Relaxed point defects in Ag3Hg2In3Te8 (P-4)

Each is one defect in a periodic cell, named by the atoms that it adds and removes. Nearby atoms may have rearranged, and its site needn't be the most stable one. Unless it was free, the lattice is the bulk crystal's, which may come from another functional.

In in place of one Ag atom (Ag11Hg8In13Te32, charge +2), relaxed in r2SCAN+rVV10:
64
Lattice="-12.9762 0 0 0 -12.9762 0 -6.4881 -6.4881 12.8303" pbc="T T T"
Te -11.351 -11.375 1.561
Te -4.906 -11.362 1.577
Te -8.069 -8.104 1.583
Te -1.627 -8.086 1.563
Te -11.391 -4.856 1.57
Te -4.889 -4.881 1.568
Te -8.091 -1.603 1.591
Te -1.59 -1.627 1.576
In -3.261 -13.002 3.128
Ag -6.492 -9.736 3.131
In -9.718 -6.455 3.121
Ag -12.981 -3.243 3.128
Ag -6.486 -3.247 3.138
In -12.977 -9.73 3.179
In -9.698 -13.016 3.266
In -3.288 -6.432 3.258
Te -4.898 -14.596 4.745
Te -4.932 -8.12 4.745
Te -8.091 -4.858 4.741
Te -11.392 -14.647 4.755
Te -14.582 -11.363 4.817
Te -8.052 -11.335 4.755
Te -11.367 -8.098 4.812
Te -14.567 -4.813 4.755
Hg -3.27 -16.194 6.407
Hg -6.479 -12.98 6.432
Hg -6.504 -6.458 6.421
Hg -9.72 -3.256 6.411
Hg -12.875 -13.035 6.483
Hg -9.673 -9.822 6.466
Hg -3.319 -9.622 6.463
Hg -13.087 -6.418 6.48
Te -14.625 -14.555 8.068
Te -8.136 -14.564 8.058
Te -11.319 -11.387 8.115
Te -4.824 -11.385 8.071
Te -14.622 -8.082 8.108
Te -8.133 -8.077 8.062
Te -11.317 -4.914 8.068
Te -4.824 -4.904 8.064
In -12.972 -16.223 9.607
In -6.483 -16.221 9.584
In -6.485 -9.732 9.623
Ag -16.207 -12.959 9.675
Ag -9.714 -12.991 9.685
In -12.976 -9.735 9.658
Ag -16.225 -6.474 9.689
Ag -9.736 -6.504 9.67
Te -14.574 -17.87 11.249
Te -8.071 -17.886 11.208
Te -11.371 -14.567 11.238
Te -17.878 -14.55 11.205
Te -8.084 -11.391 11.244
Te -17.867 -8.063 11.242
Te -11.371 -8.072 11.245
Te -14.583 -11.383 11.259
In -9.766 -16.296 12.746
In -16.184 -16.139 12.747
Ag -19.433 -12.962 12.817
Ag -12.976 -12.975 12.818
In -16.223 -9.714 12.806
In -9.732 -9.735 12.799
Ag -12.981 -6.496 12.827
Ag -6.523 -6.496 12.819

In in place of one Hg atom (Ag12Hg7In13Te32, charge +1), relaxed in r2SCAN+rVV10:
64
Lattice="-12.9762 0 0 0 -12.9762 0 -6.4881 -6.4881 12.8303" pbc="T T T"
In -3.23 -9.737 0.001
Ag -6.493 -6.486 0.018
Te -11.393 -11.361 1.568
Te -4.885 -11.37 1.589
Te -8.086 -8.101 1.599
Te -1.582 -8.112 1.602
Te -11.398 -4.865 1.595
Te -4.894 -4.878 1.595
Te -8.092 -1.611 1.595
Te -1.591 -1.621 1.57
Ag -6.488 -9.737 3.138
Ag -6.493 -3.243 3.142
In -3.254 -13.015 3.169
In -9.73 -12.939 3.17
Ag -12.972 -9.751 3.156
In -9.743 -6.483 3.187
In -3.239 -6.49 3.188
Ag -12.993 -3.233 3.155
Te -11.383 -14.605 4.787
Te -4.92 -14.606 4.759
Te -14.58 -11.353 4.786
Te -8.07 -11.34 4.757
Te -11.403 -8.121 4.756
Te -4.905 -8.125 4.753
Te -14.562 -4.848 4.762
Te -8.084 -4.845 4.756
Hg -9.689 -9.676 6.349
In -12.977 -12.972 6.421
Hg -6.494 -12.962 6.426
Hg -12.975 -6.477 6.413
Hg -6.489 -6.475 6.418
Hg -3.298 -3.281 6.353
Hg -3.29 -9.681 6.452
Hg -9.698 -3.278 6.458
Te -11.334 -11.377 8.047
Te -14.602 -14.584 8.05
Te -8.123 -14.563 8.078
Te -4.836 -11.393 8.082
Te -14.61 -8.069 8.073
Te -8.128 -8.081 8.079
Te -11.323 -4.914 8.089
Te -4.83 -4.9 8.088
In -6.482 -16.219 9.637
In -13.014 -9.734 9.649
In -6.494 -9.745 9.634
In -12.938 -16.233 9.656
Ag -16.199 -12.967 9.666
Ag -9.759 -13 9.664
Ag -16.214 -6.494 9.685
Ag -9.728 -6.498 9.689
Te -14.581 -17.865 11.249
Te -8.09 -17.872 11.246
Te -17.846 -14.553 11.231
Te -8.11 -11.404 11.231
Te -17.862 -8.087 11.235
Te -11.376 -8.098 11.239
Te -11.37 -14.565 11.27
Te -14.586 -11.393 11.268
In -16.22 -16.206 12.821
Ag -6.491 -12.974 12.824
In -9.737 -9.751 12.817
In -16.235 -9.728 12.828
Ag -12.976 -6.492 12.826
Ag -6.487 -6.493 12.813

Hg in place of one Ag atom (Ag23Hg17In24Te64, charge +1), relaxed in r2SCAN+rVV10:
128
Lattice="0 12.9762 -12.8303 12.9762 0 -12.8303 -12.9762 0 -12.8303" pbc="T T T"
Te 1.585 11.319 -33.732
Hg 0.052 12.934 -32.031
Te 1.643 8.073 -30.415
Te -1.653 11.383 -30.412
Te 4.844 11.386 -30.409
In 0.007 9.729 -28.859
In 6.491 9.731 -28.857
Ag -3.247 6.489 -28.814
Ag 3.249 6.494 -28.814
Ag -9.731 12.973 -28.815
Ag 3.251 12.968 -28.795
Ag 9.73 12.968 -28.812
Te 1.595 4.901 -27.255
Te -1.615 8.084 -27.243
Te 4.885 8.081 -27.241
Te -4.887 11.384 -27.249
Te 1.597 11.386 -27.238
Te 8.093 11.384 -27.239
Ag 0.014 6.507 -25.672
In -3.244 9.749 -25.664
In 3.251 9.744 -25.67
Ag 6.481 12.971 -25.66
Te 1.639 1.575 -24.105
Te -1.645 4.916 -24.105
Te 4.905 4.873 -24.067
Te -4.898 8.1 -24.083
Te 1.589 8.112 -24.069
Te 8.082 8.099 -24.063
Te -8.086 11.373 -24.078
Te -1.6 11.371 -24.068
Te 4.892 11.365 -24.062
Te 11.385 11.352 -24.068
Hg -0.013 3.24 -22.502
In 3.261 6.511 -22.499
Ag -6.492 9.735 -22.519
Ag 0 9.75 -22.513
Ag 6.486 9.731 -22.508
In 9.716 12.955 -22.497
In -3.279 6.528 -22.42
In -9.701 12.949 -22.415
Te 4.916 1.645 -20.896
Te -4.924 4.852 -20.907
Te 8.079 4.854 -20.897
Te -8.081 8.131 -20.904
Te -1.588 8.147 -20.897
Te 4.891 8.125 -20.896
Te 11.383 8.125 -20.895
Te -4.902 11.338 -20.904
Te 1.588 11.345 -20.896
Te 8.08 11.344 -20.898
Te -1.628 1.603 -20.834
Te 1.621 4.884 -20.846
Hg 3.237 9.741 -19.254
Hg 9.727 9.729 -19.256
Hg 3.277 3.202 -19.21
Hg -3.293 3.307 -19.218
Hg -6.504 6.505 -19.231
Hg -0.056 6.521 -19.206
Hg 6.492 6.494 -19.248
Hg -9.726 9.724 -19.237
Hg -3.257 9.75 -19.238
Hg -6.477 12.971 -19.23
Te -4.839 1.584 -17.589
Te 1.65 1.588 -17.562
Te 8.142 1.592 -17.581
Te -8.137 4.894 -17.583
Te -1.649 4.896 -17.561
Te 4.843 4.907 -17.583
Te 11.327 4.901 -17.587
Te -4.838 8.076 -17.58
Te 1.653 8.075 -17.586
Te 8.134 8.078 -17.584
Te -1.639 11.389 -17.583
Te 4.843 11.384 -17.587
Ag -3.246 0.002 -15.978
In -6.483 3.249 -16.035
In 0 3.24 -16.006
In 6.486 3.236 -16.033
Ag -3.25 6.496 -15.964
Ag 3.242 6.489 -15.976
In -0.003 9.729 -16.031
In 6.487 9.732 -16.036
Te -8.092 1.59 -14.416
Te -1.609 1.592 -14.408
Te 4.885 1.597 -14.407
Te 11.381 1.59 -14.424
Te -4.885 4.892 -14.408
Te 1.606 4.896 -14.409
Te 8.09 4.9 -14.413
Te -1.597 8.08 -14.408
Te 4.883 8.086 -14.417
Te 1.61 11.382 -14.414
In 9.7 3.202 -12.873
In -9.703 3.289 -12.873
Ag -6.485 0.003 -12.835
Ag -0.005 0.005 -12.826
In -3.242 3.248 -12.828
In 3.238 3.243 -12.829
Ag -6.483 6.494 -12.831
Ag -0.002 6.482 -12.827
Ag 6.476 6.489 -12.836
In -3.252 9.723 -12.839
In 3.239 9.725 -12.832
Ag -0.019 12.96 -12.84
Te -4.891 1.609 -11.242
Te 1.592 1.611 -11.239
Te 8.072 1.615 -11.235
Te -1.595 4.875 -11.238
Te 4.885 4.88 -11.243
Te 1.595 8.092 -11.242
Ag -6.473 3.246 -9.683
Ag -0.002 3.244 -9.686
Ag 6.467 3.242 -9.687
Ag -0.003 9.714 -9.684
In -3.243 0.008 -9.629
In 3.238 0.005 -9.634
In -3.241 6.486 -9.634
In 3.238 6.484 -9.631
Te -1.59 1.645 -8.068
Te 4.892 1.64 -8.066
Te 1.584 4.848 -8.072
Hg -0.003 0.011 -6.417
Hg 6.479 0.004 -6.418
Hg -3.244 3.249 -6.426
Hg 3.236 3.25 -6.427
Hg -0.002 6.487 -6.419
Te 1.653 1.587 -4.757
In 0.002 3.244 -3.226

Ag in place of one Hg atom (Ag25Hg15In24Te64, charge -1), relaxed in r2SCAN+rVV10:
128
Lattice="0 12.9762 -12.8303 12.9762 0 -12.8303 -12.9762 0 -12.8303" pbc="T T T"
Te 1.583 11.355 -33.735
Hg 3.239 9.757 -32.087
Te 1.651 8.078 -30.416
Te -1.642 11.381 -30.419
Te 4.847 11.4 -30.418
In -0.003 3.24 -28.857
In -0.004 9.729 -28.862
In 6.479 9.742 -28.878
Ag -3.249 6.483 -28.813
Ag 3.246 6.488 -28.805
Ag -9.731 12.971 -28.805
Ag -3.24 12.972 -28.81
Te 1.607 4.887 -27.239
Te -1.606 8.076 -27.243
Te 4.889 8.088 -27.244
Te -4.885 11.381 -27.241
Te 1.605 11.376 -27.243
Te 8.092 11.38 -27.249
Ag 0.005 0.005 -25.657
Ag -0.002 6.481 -25.658
Ag 6.481 6.484 -25.656
In -9.726 9.736 -25.664
In -3.246 9.729 -25.662
In 3.236 9.727 -25.664
Ag -0.007 12.972 -25.664
In 3.244 3.245 -25.638
Te 1.597 1.606 -24.06
Te -1.597 4.864 -24.07
Te 4.891 4.881 -24.057
Te -4.893 8.093 -24.07
Te 1.6 8.094 -24.072
Te 8.088 8.1 -24.077
Te -8.091 11.363 -24.071
Te -1.597 11.359 -24.066
Te 4.894 11.363 -24.081
Te 11.378 11.364 -24.076
In -3.234 0.008 -22.461
Ag 0.012 3.263 -22.498
In -3.235 6.486 -22.464
Ag -6.488 9.735 -22.515
Ag -0.004 9.718 -22.51
Ag 6.482 9.726 -22.518
In -3.254 12.972 -22.466
In 3.241 12.97 -22.475
In 3.28 0.026 -22.437
In 3.205 6.462 -22.434
Te -1.578 1.627 -20.9
Te 4.844 1.696 -20.876
Te -4.897 4.843 -20.904
Te 1.646 4.79 -20.875
Te 8.064 4.863 -20.903
Te -8.084 8.128 -20.902
Te -1.587 8.113 -20.887
Te 4.899 8.118 -20.906
Te 11.383 8.131 -20.908
Te -4.901 11.34 -20.893
Te 1.59 11.334 -20.902
Te 8.078 11.338 -20.91
Hg 6.441 0.047 -19.308
Hg -3.225 3.245 -19.256
Hg 9.705 3.245 -19.256
Hg 0.048 6.433 -19.299
Hg -3.244 9.731 -19.265
Hg 3.238 9.712 -19.252
Hg 9.729 9.736 -19.25
Hg 0.044 0.038 -19.19
Ag 3.248 3.248 -19.245
Hg -6.483 6.494 -19.249
Hg 6.444 6.462 -19.2
Hg 12.97 6.495 -19.248
Hg -0.008 12.975 -19.248
Hg 6.489 12.974 -19.246
Te -4.837 1.589 -17.585
Te 1.69 1.637 -17.616
Te 8.118 1.582 -17.592
Te -8.129 4.896 -17.582
Te -1.63 4.897 -17.586
Te 4.806 4.854 -17.618
Te 11.33 4.891 -17.588
Te -4.838 8.08 -17.581
Te 1.645 8.057 -17.584
Te 8.136 8.079 -17.591
Te -1.644 11.378 -17.582
Te 4.841 11.379 -17.584
In 0.02 3.203 -16.061
In 6.47 3.278 -16.067
Ag 3.204 0.006 -16.002
Ag 9.724 0.003 -15.993
In -6.482 3.239 -16.026
Ag -3.235 6.482 -15.987
Ag 3.281 6.469 -15.999
In 0.014 9.717 -16.045
In 6.493 9.724 -16.032
Te -8.096 1.599 -14.407
Te -1.608 1.599 -14.411
Te 4.884 1.595 -14.442
Te 11.369 1.588 -14.415
Te -4.882 4.897 -14.412
Te 1.604 4.89 -14.434
Te 8.094 4.883 -14.413
Te -1.603 8.085 -14.417
Te 4.882 8.085 -14.412
Te 1.6 11.376 -14.412
Ag 6.477 0.008 -12.851
In 3.244 3.238 -12.868
Ag -6.492 0.001 -12.827
In -3.245 3.24 -12.835
In 9.731 3.247 -12.837
Ag 0.006 6.481 -12.845
Ag 6.487 6.482 -12.836
In -3.244 9.735 -12.841
Te 1.598 1.611 -11.252
Te 4.887 4.865 -11.253
Te -4.893 1.616 -11.241
Te 8.087 1.601 -11.25
Te -1.599 4.881 -11.247
Te 1.594 8.099 -11.247
Ag -6.501 3.223 -9.669
Ag -0.004 3.242 -9.694
Ag 6.49 3.238 -9.695
Ag 0.006 9.74 -9.685
In -3.253 6.482 -9.632
In 3.246 6.488 -9.647
Te -1.597 1.641 -8.073
Te 4.896 1.636 -8.075
Te 1.587 4.851 -8.077
Hg 3.241 3.247 -6.424
Te 1.647 1.586 -4.753

One Ag vacancy (Ag23Hg16In24Te64, charge -1), relaxed in r2SCAN+rVV10:
127
Lattice="0 12.9762 -12.8303 12.9762 0 -12.8303 -12.9762 0 -12.8303" pbc="T T T"
Te 1.58 11.337 -33.77
Hg 3.226 9.758 -32.11
Te 1.653 8.085 -30.424
Te -1.64 11.389 -30.422
Te 4.85 11.38 -30.422
In 0.001 9.727 -28.869
In 6.511 9.748 -28.856
Ag -3.239 6.474 -28.803
Ag 3.246 6.489 -28.815
Ag -3.246 12.974 -28.813
Ag 3.253 12.972 -28.815
Te 1.615 4.885 -27.255
Te 4.893 8.091 -27.252
Te 8.123 11.381 -27.255
Te -1.597 8.08 -27.238
Te -4.887 11.381 -27.241
Te 1.608 11.377 -27.247
Ag -0.002 6.465 -25.659
In -3.248 9.727 -25.665
In 3.248 9.726 -25.666
Ag -0.001 12.973 -25.664
Ag 6.508 12.968 -25.669
In 3.191 3.202 -25.621
In 9.787 9.771 -25.622
Te 1.509 1.441 -24.253
Te 11.467 11.532 -24.252
Te -1.592 4.844 -24.063
Te 4.885 4.864 -24.082
Te -4.885 8.091 -24.067
Te 1.595 8.092 -24.074
Te 8.097 8.105 -24.083
Te -8.094 11.357 -24.065
Te -1.597 11.361 -24.069
Te 4.896 11.364 -24.076
Ag 0.087 3.147 -22.618
Ag 12.888 9.826 -22.619
In 3.197 0.053 -22.523
In -3.227 6.466 -22.477
In 3.243 6.472 -22.467
Ag -6.487 9.733 -22.515
Ag -0.001 9.724 -22.509
Ag 6.49 9.726 -22.514
In 9.773 12.92 -22.518
In 3.247 12.973 -22.459
Te -1.584 1.64 -20.938
Te 4.892 1.627 -20.905
Te 1.571 4.818 -20.931
Te 8.088 4.846 -20.896
Te -4.898 4.851 -20.902
Te -8.082 8.128 -20.901
Te -1.595 8.121 -20.895
Te 4.889 8.123 -20.897
Te 11.405 8.155 -20.931
Te -4.892 11.334 -20.893
Te 1.584 11.341 -20.893
Te 8.079 11.344 -20.903
Hg -0.002 0.003 -19.278
Hg -3.232 3.225 -19.279
Hg 3.242 3.245 -19.263
Hg 0.013 6.479 -19.254
Hg 12.962 6.499 -19.251
Hg 9.732 9.732 -19.262
Hg 6.504 0.017 -19.233
Hg 9.736 3.244 -19.232
Hg -6.49 6.492 -19.249
Hg 6.489 6.488 -19.241
Hg -3.226 9.748 -19.23
Hg 3.239 9.735 -19.238
Hg 6.472 12.966 -19.233
Te -4.842 1.59 -17.589
Te 1.646 1.58 -17.591
Te -8.128 4.894 -17.586
Te -1.645 4.886 -17.593
Te 4.847 4.887 -17.578
Te 11.353 4.88 -17.565
Te -4.842 8.077 -17.586
Te 1.633 8.087 -17.572
Te 8.141 8.076 -17.578
Te -1.65 11.391 -17.552
Te 8.173 1.565 -17.544
Te 4.816 11.398 -17.547
In -6.504 3.223 -16.026
In 0.006 3.243 -16.039
In 6.508 3.238 -16.028
In 12.931 3.177 -15.962
Ag -3.24 6.485 -15.985
Ag 3.246 6.494 -15.978
In 6.48 9.725 -16.028
In 0.054 9.789 -15.969
Ag 9.839 0.086 -15.87
Ag 3.149 12.884 -15.878
Te -8.118 1.592 -14.424
Te -1.603 1.597 -14.415
Te 4.891 1.592 -14.412
Te -4.887 4.884 -14.422
Te 1.603 4.894 -14.409
Te 8.118 4.864 -14.391
Te -1.609 8.09 -14.425
Te 4.87 8.099 -14.394
Te 11.573 1.468 -14.216
Te 1.417 11.498 -14.225
In 9.793 3.163 -12.879
In 3.19 9.801 -12.883
Ag -6.509 0.002 -12.837
In -3.247 3.249 -12.835
In 3.251 3.246 -12.835
Ag -6.488 6.485 -12.834
Ag 0.002 6.507 -12.83
Ag 6.492 6.481 -12.837
Te -4.892 1.605 -11.247
Te 1.599 1.609 -11.241
Te 8.089 1.613 -11.233
Te -1.592 4.878 -11.243
Te 4.884 4.881 -11.235
Te 1.592 8.127 -11.236
Ag -6.49 3.24 -9.683
Ag 0.003 3.246 -9.681
Ag 6.485 3.241 -9.684
In -3.245 0.001 -9.628
In -3.241 6.496 -9.635
In 3.226 6.508 -9.646
Te -1.585 1.636 -8.062
Te 4.889 1.643 -8.06
Te 1.593 4.854 -8.066
Hg 0.001 0.004 -6.382
Hg 3.22 3.233 -6.398
Te 1.658 1.58 -4.72
